Relaxed crystal structures

Sc2BiP (P63/mmc), relaxed in r2SCAN+rVV10:
{"group": "P6_3/mmc", "cell": {"a": 3.91, "c": 13.538}, "sites": [["Sc", "4f", "1/3", "2/3", 0.6051], ["Bi", "2c", "1/3", "2/3", 0.25], ["P", "2a", 0, 0, 0]]}

LaSc3S6 (P21/m), relaxed in r2SCAN+rVV10:
{"group": "P2_1/m", "cell": {"a": 10.674, "b": 3.824, "c": 10.893, "beta": 109.47}, "sites": [["La", "2e", 0.056, 0.25, 0.2012], ["Sc", "2e", 0.161, 0.25, 0.5912], ["Sc", "2e", 0.4519, 0.25, 0.3365], ["Sc", "2e", 0.6766, 0.25, 0.9988], ["S", "2e", 0.1289, 0.25, 0.9651], ["S", "2e", 0.3884, 0.25, 0.5528], ["S", "2e", 0.4781, 0.25, 0.1122], ["S", "2e", 0.7188, 0.25, 0.7653], ["S", "2e", 0.7953, 0.25, 0.2518], ["S", "2e", 0.9182, 0.25, 0.5847]]}
